Relaxed structures from a DFT study of MoF2 adsorbed on Mo/N-terminated β-Mo2N(001)

They can include metastable forms and reference structures, such as a clean host or a free molecule. Learned potentials proposed many of the starting structures, and made any amorphous part.

A slab (F2Mo73N36), relaxed in rev-vdW-DF2 with the first 72 atoms held:
111
Lattice="12.0037 0 0 -3.0009 9.0027 0 0 0 27.5" pbc="T T F"
Mo 1.511 1.5 6
Mo 7.512 1.5 6
Mo -1.49 4.501 6
Mo 4.511 4.501 6
Mo 1.51 7.502 6
Mo 7.512 7.502 6
N 0.01 0 6.094
N 6.012 0 6.094
N 3.011 3.001 6.094
N 9.013 3.001 6.094
N 0.01 6.002 6.094
N 6.012 6.002 6.094
Mo 4.511 1.5 6.189
Mo 10.513 1.5 6.189
Mo 1.511 4.501 6.189
Mo 7.512 4.501 6.189
Mo -1.49 7.502 6.189
Mo 4.511 7.502 6.189
Mo 3.011 0 7.997
Mo 9.013 0 7.997
Mo 0.01 3.001 7.997
Mo 6.012 3.001 7.997
Mo 3.011 6.002 7.997
Mo 9.013 6.002 7.997
N 1.511 1.5 8.091
N 7.512 1.5 8.091
N -1.49 4.501 8.091
N 4.511 4.501 8.091
N 1.51 7.502 8.091
N 7.512 7.502 8.091
Mo 0.01 0 8.185
Mo 6.012 0 8.185
Mo 3.011 3.001 8.185
Mo 9.013 3.001 8.185
Mo 0.01 6.002 8.185
Mo 6.012 6.002 8.185
Mo 4.511 1.5 9.993
Mo 10.513 1.5 9.993
Mo 1.511 4.501 9.993
Mo 7.512 4.501 9.993
Mo -1.49 7.502 9.993
Mo 4.511 7.502 9.993
N 3.011 0 10.088
N 9.013 0 10.088
N 0.01 3.001 10.088
N 6.012 3.001 10.088
N 3.011 6.002 10.088
N 9.013 6.002 10.088
Mo 1.511 1.5 10.182
Mo 7.512 1.5 10.182
Mo -1.49 4.501 10.182
Mo 4.511 4.501 10.182
Mo 1.51 7.502 10.182
Mo 7.512 7.502 10.182
Mo 0.01 0 11.99
Mo 6.012 0 11.99
Mo 3.011 3.001 11.99
Mo 9.013 3.001 11.99
Mo 0.01 6.002 11.99
Mo 6.012 6.002 11.99
N 4.511 1.5 12.084
N 10.513 1.5 12.084
N 1.511 4.501 12.084
N 7.512 4.501 12.084
N -1.49 7.502 12.084
N 4.511 7.502 12.084
Mo 3.011 0 12.178
Mo 9.013 0 12.178
Mo 0.01 3.001 12.178
Mo 6.012 3.001 12.178
Mo 3.011 6.002 12.178
Mo 9.013 6.002 12.178
N 0.003 0.001 14.037
N 8.994 3.014 14.045
N 0.01 5.992 14.037
N 3.024 2.982 14.062
Mo -1.461 4.478 14.069
N 6.01 6.002 14.05
Mo 7.486 7.536 14.064
N 3.008 8.997 14.066
Mo 1.515 1.458 14.164
Mo 7.491 1.518 14.164
Mo 10.507 1.526 14.247
Mo 7.437 4.439 14.231
Mo 1.513 4.472 14.248
Mo 4.533 4.487 14.169
Mo -1.44 7.548 14.241
Mo 1.482 7.495 14.168
Mo 4.544 1.521 14.26
Mo 4.526 7.517 14.266
Mo 9.01 0.004 15.966
Mo 0.006 3.004 15.959
Mo 6.018 3.012 15.996
Mo 8.993 2.97 16.041
Mo 3.026 5.998 15.968
Mo 0.084 0.013 16.096
Mo 6.039 -0.001 16.06
Mo 3.003 3.029 16.052
Mo 5.976 5.979 16.051
Mo 0.014 6.069 16.097
Mo -0.064 8.917 16.06
N -1.483 4.446 16.196
Mo 9.119 6.117 16.237
N 7.451 7.525 16.184
N 1.535 1.549 16.319
N 1.573 7.505 16.311
N 7.493 1.51 16.357
N 4.509 4.487 16.363
Mo -1.742 7.253 17.88
F -0.208 5.99 18.23
F 9.005 8.795 18.228

A slab (F2Mo73N36), relaxed in rev-vdW-DF2 with the first 72 atoms held:
111
Lattice="12.0037 0 0 -3.0009 9.0027 0 0 0 27.5" pbc="T T F"
Mo 1.511 1.5 6
Mo 7.512 1.5 6
Mo -1.49 4.501 6
Mo 4.511 4.501 6
Mo 1.51 7.502 6
Mo 7.512 7.502 6
N 0.01 0 6.094
N 6.012 0 6.094
N 3.011 3.001 6.094
N 9.013 3.001 6.094
N 0.01 6.002 6.094
N 6.012 6.002 6.094
Mo 4.511 1.5 6.189
Mo 10.513 1.5 6.189
Mo 1.511 4.501 6.189
Mo 7.512 4.501 6.189
Mo -1.49 7.502 6.189
Mo 4.511 7.502 6.189
Mo 3.011 0 7.997
Mo 9.013 0 7.997
Mo 0.01 3.001 7.997
Mo 6.012 3.001 7.997
Mo 3.011 6.002 7.997
Mo 9.013 6.002 7.997
N 1.511 1.5 8.091
N 7.512 1.5 8.091
N -1.49 4.501 8.091
N 4.511 4.501 8.091
N 1.51 7.502 8.091
N 7.512 7.502 8.091
Mo 0.01 0 8.185
Mo 6.012 0 8.185
Mo 3.011 3.001 8.185
Mo 9.013 3.001 8.185
Mo 0.01 6.002 8.185
Mo 6.012 6.002 8.185
Mo 4.511 1.5 9.993
Mo 10.513 1.5 9.993
Mo 1.511 4.501 9.993
Mo 7.512 4.501 9.993
Mo -1.49 7.502 9.993
Mo 4.511 7.502 9.993
N 3.011 0 10.088
N 9.013 0 10.088
N 0.01 3.001 10.088
N 6.012 3.001 10.088
N 3.011 6.002 10.088
N 9.013 6.002 10.088
Mo 1.511 1.5 10.182
Mo 7.512 1.5 10.182
Mo -1.49 4.501 10.182
Mo 4.511 4.501 10.182
Mo 1.51 7.502 10.182
Mo 7.512 7.502 10.182
Mo 0.01 0 11.99
Mo 6.012 0 11.99
Mo 3.011 3.001 11.99
Mo 9.013 3.001 11.99
Mo 0.01 6.002 11.99
Mo 6.012 6.002 11.99
N 4.511 1.5 12.084
N 10.513 1.5 12.084
N 1.511 4.501 12.084
N 7.512 4.501 12.084
N -1.49 7.502 12.084
N 4.511 7.502 12.084
Mo 3.011 0 12.178
Mo 9.013 0 12.178
Mo 0.01 3.001 12.178
Mo 6.012 3.001 12.178
Mo 3.011 6.002 12.178
Mo 9.013 6.002 12.178
N 2.996 3.022 14.047
N 9.027 2.981 14.047
N 0.01 6.005 14.05
N -2.991 9 14.05
N 5.999 0.01 14.065
Mo 1.497 1.512 14.15
N 6.024 5.992 14.067
Mo 1.511 7.522 14.149
Mo 7.497 1.493 14.151
Mo 10.565 1.543 14.249
Mo -1.478 4.491 14.15
Mo 1.458 4.459 14.249
Mo 4.527 4.508 14.153
Mo 4.511 7.503 14.229
Mo 7.512 7.483 14.15
Mo 4.513 1.517 14.25
Mo 7.51 4.486 14.25
Mo -1.491 7.502 14.255
Mo 0.054 0.005 16.044
Mo 3.014 0 15.981
Mo 9.033 0.008 16.006
Mo 0.01 3.001 15.979
Mo 3.018 2.958 16.036
Mo 6.011 3.001 15.981
Mo 9.006 3.044 16.036
Mo -0.035 5.997 16.044
Mo 2.991 5.993 16.006
Mo 9.009 6.002 15.981
Mo 5.895 6.103 16.135
Mo 3.128 8.9 16.138
N 1.508 1.511 16.338
N 7.517 1.556 16.283
N 4.506 4.448 16.286
N -1.488 4.492 16.339
N 1.446 7.511 16.276
N 7.575 7.494 16.278
Mo 4.506 7.507 17.794
F 3.124 6.13 18.158
F 5.894 8.878 18.158

A slab (F2Mo73N36), relaxed in rev-vdW-DF2 with the first 72 atoms held:
111
Lattice="12.0037 0 0 -3.0009 9.0027 0 0 0 27.5" pbc="T T F"
Mo 1.511 1.5 6
Mo 7.512 1.5 6
Mo -1.49 4.501 6
Mo 4.511 4.501 6
Mo 1.51 7.502 6
Mo 7.512 7.502 6
N 0.01 0 6.094
N 6.012 0 6.094
N 3.011 3.001 6.094
N 9.013 3.001 6.094
N 0.01 6.002 6.094
N 6.012 6.002 6.094
Mo 4.511 1.5 6.189
Mo 10.513 1.5 6.189
Mo 1.511 4.501 6.189
Mo 7.512 4.501 6.189
Mo -1.49 7.502 6.189
Mo 4.511 7.502 6.189
Mo 3.011 0 7.997
Mo 9.013 0 7.997
Mo 0.01 3.001 7.997
Mo 6.012 3.001 7.997
Mo 3.011 6.002 7.997
Mo 9.013 6.002 7.997
N 1.511 1.5 8.091
N 7.512 1.5 8.091
N -1.49 4.501 8.091
N 4.511 4.501 8.091
N 1.51 7.502 8.091
N 7.512 7.502 8.091
Mo 0.01 0 8.185
Mo 6.012 0 8.185
Mo 3.011 3.001 8.185
Mo 9.013 3.001 8.185
Mo 0.01 6.002 8.185
Mo 6.012 6.002 8.185
Mo 4.511 1.5 9.993
Mo 10.513 1.5 9.993
Mo 1.511 4.501 9.993
Mo 7.512 4.501 9.993
Mo -1.49 7.502 9.993
Mo 4.511 7.502 9.993
N 3.011 0 10.088
N 9.013 0 10.088
N 0.01 3.001 10.088
N 6.012 3.001 10.088
N 3.011 6.002 10.088
N 9.013 6.002 10.088
Mo 1.511 1.5 10.182
Mo 7.512 1.5 10.182
Mo -1.49 4.501 10.182
Mo 4.511 4.501 10.182
Mo 1.51 7.502 10.182
Mo 7.512 7.502 10.182
Mo 0.01 0 11.99
Mo 6.012 0 11.99
Mo 3.011 3.001 11.99
Mo 9.013 3.001 11.99
Mo 0.01 6.002 11.99
Mo 6.012 6.002 11.99
N 4.511 1.5 12.084
N 10.513 1.5 12.084
N 1.511 4.501 12.084
N 7.512 4.501 12.084
N -1.49 7.502 12.084
N 4.511 7.502 12.084
Mo 3.011 0 12.178
Mo 9.013 0 12.178
Mo 0.01 3.001 12.178
Mo 6.012 3.001 12.178
Mo 3.011 6.002 12.178
Mo 9.013 6.002 12.178
N 9.018 3.009 14.03
N 0.031 5.991 14.044
N 6.02 0.002 14.068
Mo 1.54 1.463 14.097
N 3.015 2.996 14.052
Mo 10.484 4.529 14.057
N 6.008 6.008 14.064
N -2.98 8.999 14.05
Mo 7.543 1.503 14.174
Mo 10.463 1.465 14.24
Mo 4.503 4.502 14.169
Mo 1.584 4.56 14.232
Mo -1.488 7.494 14.25
Mo 1.532 7.482 14.166
Mo 7.505 7.531 14.164
Mo 4.503 1.485 14.268
Mo 7.52 4.505 14.264
Mo 4.492 7.484 14.264
Mo 9.056 0.041 16.05
Mo 6.002 2.996 15.976
Mo 0.024 6.049 16.04
Mo 3.019 5.985 15.993
Mo 9.028 6.014 15.964
Mo 0.014 8.994 15.983
Mo 11.886 0.001 16.102
Mo 9.02 2.941 16.095
Mo -0.047 2.95 16.127
Mo 3.045 3.012 16.052
Mo 6.028 5.976 16.053
Mo 2.989 8.997 16.062
N 1.586 1.461 16.222
N -1.504 4.561 16.188
N 7.472 1.489 16.317
N 7.483 7.453 16.336
N 4.522 4.505 16.357
N 1.541 7.483 16.354
Mo 11.087 1.787 17.919
F 9.32 2.729 18.201
F 0.381 1.613 19.281

A slab (F2Mo73N36), relaxed in rev-vdW-DF2 with the first 72 atoms held:
111
Lattice="12.0037 0 0 -3.0009 9.0027 0 0 0 27.5" pbc="T T F"
Mo 1.511 1.5 6
Mo 7.512 1.5 6
Mo -1.49 4.501 6
Mo 4.511 4.501 6
Mo 1.51 7.502 6
Mo 7.512 7.502 6
N 0.01 0 6.094
N 6.012 0 6.094
N 3.011 3.001 6.094
N 9.013 3.001 6.094
N 0.01 6.002 6.094
N 6.012 6.002 6.094
Mo 4.511 1.5 6.189
Mo 10.513 1.5 6.189
Mo 1.511 4.501 6.189
Mo 7.512 4.501 6.189
Mo -1.49 7.502 6.189
Mo 4.511 7.502 6.189
Mo 3.011 0 7.997
Mo 9.013 0 7.997
Mo 0.01 3.001 7.997
Mo 6.012 3.001 7.997
Mo 3.011 6.002 7.997
Mo 9.013 6.002 7.997
N 1.511 1.5 8.091
N 7.512 1.5 8.091
N -1.49 4.501 8.091
N 4.511 4.501 8.091
N 1.51 7.502 8.091
N 7.512 7.502 8.091
Mo 0.01 0 8.185
Mo 6.012 0 8.185
Mo 3.011 3.001 8.185
Mo 9.013 3.001 8.185
Mo 0.01 6.002 8.185
Mo 6.012 6.002 8.185
Mo 4.511 1.5 9.993
Mo 10.513 1.5 9.993
Mo 1.511 4.501 9.993
Mo 7.512 4.501 9.993
Mo -1.49 7.502 9.993
Mo 4.511 7.502 9.993
N 3.011 0 10.088
N 9.013 0 10.088
N 0.01 3.001 10.088
N 6.012 3.001 10.088
N 3.011 6.002 10.088
N 9.013 6.002 10.088
Mo 1.511 1.5 10.182
Mo 7.512 1.5 10.182
Mo -1.49 4.501 10.182
Mo 4.511 4.501 10.182
Mo 1.51 7.502 10.182
Mo 7.512 7.502 10.182
Mo 0.01 0 11.99
Mo 6.012 0 11.99
Mo 3.011 3.001 11.99
Mo 9.013 3.001 11.99
Mo 0.01 6.002 11.99
Mo 6.012 6.002 11.99
N 4.511 1.5 12.084
N 10.513 1.5 12.084
N 1.511 4.501 12.084
N 7.512 4.501 12.084
N -1.49 7.502 12.084
N 4.511 7.502 12.084
Mo 3.011 0 12.178
Mo 9.013 0 12.178
Mo 0.01 3.001 12.178
Mo 6.012 3.001 12.178
Mo 3.011 6.002 12.178
Mo 9.013 6.002 12.178
N 11.992 0.011 14.044
N 3.005 2.993 14.03
Mo 1.54 1.473 14.057
N 9.009 3.006 14.052
Mo 10.483 4.538 14.097
N -0.001 6.005 14.051
N 6.004 5.999 14.068
N 3.015 8.997 14.063
Mo 10.44 1.442 14.232
Mo 7.521 1.499 14.169
Mo 1.561 4.536 14.24
Mo 4.48 4.499 14.174
Mo -1.493 7.51 14.249
Mo 1.517 7.473 14.164
Mo 7.49 7.523 14.166
Mo 4.503 1.496 14.264
Mo 7.521 4.517 14.268
Mo 4.53 7.521 14.264
Mo 9.004 0.017 15.993
Mo 6.021 3.006 15.976
Mo 2.967 5.96 16.05
Mo 9.009 6.011 15.983
Mo -0.006 8.99 15.964
Mo 8.999 8.956 16.04
Mo 5.995 0.025 16.053
Mo 8.98 2.99 16.053
Mo 0.067 3.051 16.126
Mo 3.005 3.06 16.095
Mo 0.137 6.001 16.101
Mo 6.034 6.007 16.062
N 1.524 1.441 16.187
N 10.438 4.541 16.222
N 4.551 4.513 16.316
N 1.539 7.551 16.336
N 7.502 1.496 16.357
N 7.482 7.521 16.354
Mo 0.936 4.213 17.916
F 2.702 3.269 18.201
F -0.354 4.384 19.286
